Relaxed structures: Fm-3m TaC(100) on Fm-3m CoSi2(111)

8 cells of TaC(100) on 7 of CoSi2(111), with [01-1] along [1-21]; the film is strained by +4.2% and +3.2% in the plane and −0.9% along its normal. The learned potential PET-MAD placed the film on the substrate, for up to three pairs of terminations. DFT then relaxed up to 6 Å on each side of the interface, with the rest of the substrate held and the rest of the film rigid, and the same atoms of each slab alone.

The interface (48 C, 28 Co, 56 Si and 48 Ta atoms), relaxed in r2SCAN+rVV10:
180
Lattice="0 6.5009 0 -13.1365 -3.2504 0 0 0 38.4" pbc="T T F"
Si -9.389 -1.083 7.5
Si -5.635 -1.083 7.5
Si -11.265 2.168 7.5
Si -7.512 2.168 7.5
Si -3.759 2.168 7.5
Si -0.005 2.168 7.5
Si -1.882 5.418 7.5
Co -11.264 -0.002 8.117
Co -7.511 -0.002 8.117
Co -3.757 -0.002 8.117
Co -9.387 3.248 8.117
Co -5.634 3.249 8.117
Co -1.881 3.248 8.117
Co -0.004 6.499 8.117
Si -11.264 -2.167 8.894
Si -9.387 1.083 8.894
Si -5.634 1.083 8.894
Si -1.881 1.083 8.894
Si -7.51 4.333 8.894
Si -3.757 4.333 8.894
Si -0.004 4.333 8.894
Si -11.263 0.002 10.418
Si -7.509 0.002 10.418
Si -3.756 0.001 10.418
Si -0.003 0.002 10.418
Si -9.386 3.252 10.418
Si -5.633 3.252 10.418
Si -1.88 3.252 10.418
Co -11.266 -2.167 11.191
Co -9.39 1.084 11.191
Co -5.636 1.084 11.191
Co -1.883 1.084 11.191
Co -7.513 4.334 11.191
Co -3.76 4.334 11.191
Co -0.007 4.334 11.191
Si -9.387 -1.083 11.958
Si -5.633 -1.083 11.958
Si -11.263 2.168 11.958
Si -7.51 2.168 11.958
Si -3.757 2.168 11.958
Si -0.003 2.168 11.958
Si -1.88 5.418 11.958
Si -11.257 -2.172 13.497
Si -9.378 1.073 13.488
Si -5.625 1.081 13.49
Si -1.881 1.08 13.495
Si -7.497 4.329 13.495
Si -3.752 4.332 13.489
Si 0.001 4.323 13.487
Co -11.258 2.144 14.233
Co -7.509 2.151 14.243
Co -1.87 5.403 14.241
Co -9.374 -1.077 14.263
Co -5.621 -1.079 14.265
Co -3.758 2.172 14.265
Co -0.005 2.174 14.262
Si -13.132 -3.245 14.986
Si -11.259 -0.011 15.031
Si -7.493 -0.001 15.041
Si -3.738 0.007 15.012
Si -9.385 3.255 14.986
Si -5.642 3.257 15.011
Si -1.887 3.251 15.039
Si -9.362 -1.099 16.546
Si -5.596 -1.068 16.549
Si -11.262 2.146 16.489
Si -7.531 2.157 16.511
Si -3.791 2.182 16.546
Si -0.026 2.153 16.545
Si -1.854 5.41 16.511
Co -3.633 0.008 17.298
Co -9.433 3.25 17.274
Co -13.087 3.251 17.275
Co -5.751 3.258 17.297
Co -11.261 -0.043 17.358
Co -7.438 -0.006 17.369
Co -1.95 3.247 17.366
Si -9.374 1.144 17.822
Si -0.013 4.396 17.826
Si -5.474 1.143 18.042
Si -3.91 4.396 18.047
Si -11.259 -2.198 18.087
Si -1.765 1.086 18.078
Si -7.618 4.335 18.081
C -11.259 -1.889 19.987
C -7.962 -1.909 19.989
C -4.723 1.331 19.959
C -1.417 1.344 19.99
C -7.936 1.389 20.035
Ta -12.954 2.917 20.036
Ta -9.571 2.911 20.035
C -4.657 4.579 19.959
C -1.443 4.634 20.033
Ta -3.13 -0.302 20.085
Ta -12.859 -0.174 20.107
Ta -9.65 -0.171 20.1
Ta -6.482 -0.229 20.136
C -11.261 1.409 20.056
Ta -6.258 2.94 20.088
Ta -2.896 3.017 20.135
Ta -11.254 -1.966 22.182
Ta -7.967 -1.947 22.206
C -12.889 -0.265 22.214
C -9.63 -0.269 22.212
C -6.355 -0.28 22.227
C -3.068 -0.275 22.223
Ta -4.723 1.32 22.209
Ta -1.428 1.288 22.208
Ta -11.254 1.394 22.241
Ta -8.012 1.38 22.244
C -12.904 2.987 22.215
C -9.61 2.987 22.215
C -6.312 2.979 22.222
C -3.031 2.973 22.228
Ta -4.652 4.588 22.212
Ta -1.375 4.643 22.246
C -11.255 -1.898 24.418
C -7.975 -1.898 24.424
Ta -12.906 -0.283 24.411
Ta -9.607 -0.29 24.413
Ta -6.314 -0.268 24.402
Ta -3.029 -0.268 24.412
C -11.259 1.351 24.437
C -7.974 1.351 24.439
C -4.692 1.351 24.425
C -1.407 1.351 24.424
Ta -12.891 2.997 24.425
Ta -9.628 2.989 24.425
Ta -6.35 2.985 24.409
Ta -3.071 2.963 24.404
C -4.69 4.599 24.427
C -1.405 4.601 24.439
Ta -11.258 -1.899 26.621
Ta -7.974 -1.899 26.621
C -12.9 -0.274 26.621
C -9.616 -0.274 26.621
C -6.332 -0.274 26.621
C -3.048 -0.274 26.621
Ta -11.258 1.351 26.621
Ta -7.974 1.351 26.621
Ta -4.69 1.351 26.621
Ta -1.406 1.351 26.621
C -12.9 2.976 26.621
C -9.616 2.976 26.621
C -6.332 2.976 26.621
C -3.048 2.976 26.621
Ta -4.69 4.601 26.621
Ta -1.406 4.601 26.621
C -11.256 -1.899 28.845
C -7.972 -1.899 28.845
Ta -12.899 -0.276 28.779
Ta -9.615 -0.276 28.779
Ta -6.33 -0.276 28.779
Ta -3.046 -0.276 28.779
C -11.256 1.351 28.845
C -7.972 1.351 28.845
C -4.688 1.351 28.845
C -1.404 1.351 28.845
Ta -12.899 2.975 28.779
Ta -9.615 2.975 28.779
Ta -6.33 2.975 28.779
Ta -3.046 2.975 28.779
C -4.688 4.601 28.845
C -1.404 4.601 28.845
Ta -11.254 -1.897 30.883
Ta -7.97 -1.897 30.883
Ta -11.254 1.354 30.883
Ta -7.97 1.354 30.883
Ta -4.686 1.354 30.883
Ta -1.402 1.354 30.883
Ta -4.686 4.604 30.883
Ta -1.402 4.604 30.883
C -12.896 -0.274 31.085
C -9.612 -0.274 31.085
C -6.328 -0.274 31.085
C -3.044 -0.274 31.085
C -12.896 2.977 31.085
C -9.612 2.977 31.085
C -6.328 2.977 31.085
C -3.044 2.977 31.085

The strained slab of Fm-3m TaC(100) alone (48 C and 48 Ta atoms), relaxed in r2SCAN+rVV10:
96
Lattice="0 6.5009 0 -13.1365 -3.2504 0 0 0 25.6" pbc="T T F"
C -11.27 -2.141 7.257
C -11.27 1.11 7.257
C -7.986 1.109 7.257
C -4.702 1.109 7.257
C -1.417 1.109 7.257
C -7.986 4.36 7.257
C -4.702 4.36 7.257
C -1.417 4.36 7.257
Ta -12.912 -0.516 7.43
Ta -9.628 -0.516 7.43
Ta -6.344 -0.516 7.43
Ta -3.06 -0.516 7.43
Ta -12.912 2.735 7.43
Ta -9.628 2.735 7.43
Ta -6.344 2.735 7.43
Ta -3.06 2.735 7.43
Ta -11.27 -2.141 9.527
C -12.912 -0.516 9.477
C -9.628 -0.516 9.477
C -6.344 -0.516 9.477
C -3.06 -0.516 9.477
Ta -11.27 1.109 9.527
Ta -7.986 1.109 9.527
Ta -4.702 1.109 9.527
Ta -1.418 1.109 9.527
C -12.912 2.735 9.477
C -9.628 2.735 9.477
C -6.344 2.735 9.477
C -3.06 2.735 9.477
Ta -7.986 4.36 9.527
Ta -4.702 4.36 9.527
Ta -1.418 4.36 9.527
C -11.27 -2.139 11.714
Ta -12.912 -0.514 11.68
Ta -9.627 -0.514 11.68
Ta -6.343 -0.514 11.68
Ta -3.059 -0.514 11.68
C -11.27 1.111 11.714
C -7.985 1.111 11.714
C -4.701 1.111 11.714
C -1.417 1.111 11.714
Ta -12.912 2.736 11.68
Ta -9.627 2.736 11.68
Ta -6.343 2.736 11.68
Ta -3.059 2.736 11.68
C -7.985 4.361 11.714
C -4.701 4.361 11.714
C -1.417 4.361 11.714
Ta -11.27 -2.141 13.899
C -12.912 -0.515 13.899
C -9.628 -0.515 13.899
C -6.344 -0.516 13.899
C -3.06 -0.515 13.899
Ta -11.27 1.11 13.899
Ta -7.986 1.11 13.899
Ta -4.702 1.11 13.899
Ta -1.418 1.11 13.899
C -12.912 2.735 13.899
C -9.628 2.735 13.899
C -6.344 2.735 13.899
C -3.06 2.735 13.899
Ta -7.986 4.36 13.899
Ta -4.702 4.36 13.899
Ta -1.418 4.36 13.899
C -11.268 -2.141 16.122
Ta -12.91 -0.517 16.056
Ta -9.626 -0.517 16.056
Ta -6.342 -0.517 16.056
Ta -3.058 -0.517 16.056
C -11.268 1.11 16.122
C -7.984 1.11 16.122
C -4.7 1.11 16.122
C -1.416 1.11 16.122
Ta -12.91 2.734 16.056
Ta -9.626 2.734 16.056
Ta -6.342 2.734 16.056
Ta -3.058 2.734 16.056
C -7.984 4.36 16.122
C -4.7 4.36 16.122
C -1.416 4.36 16.122
Ta -11.265 -2.138 18.16
Ta -11.265 1.113 18.16
Ta -7.981 1.113 18.16
Ta -4.697 1.113 18.16
Ta -1.413 1.113 18.16
Ta -7.981 4.363 18.16
Ta -4.697 4.363 18.16
Ta -1.413 4.363 18.16
C -12.908 -0.515 18.363
C -9.624 -0.515 18.363
C -6.34 -0.515 18.363
C -3.056 -0.515 18.363
C -12.908 2.735 18.363
C -9.624 2.735 18.363
C -6.34 2.735 18.363
C -3.056 2.735 18.363
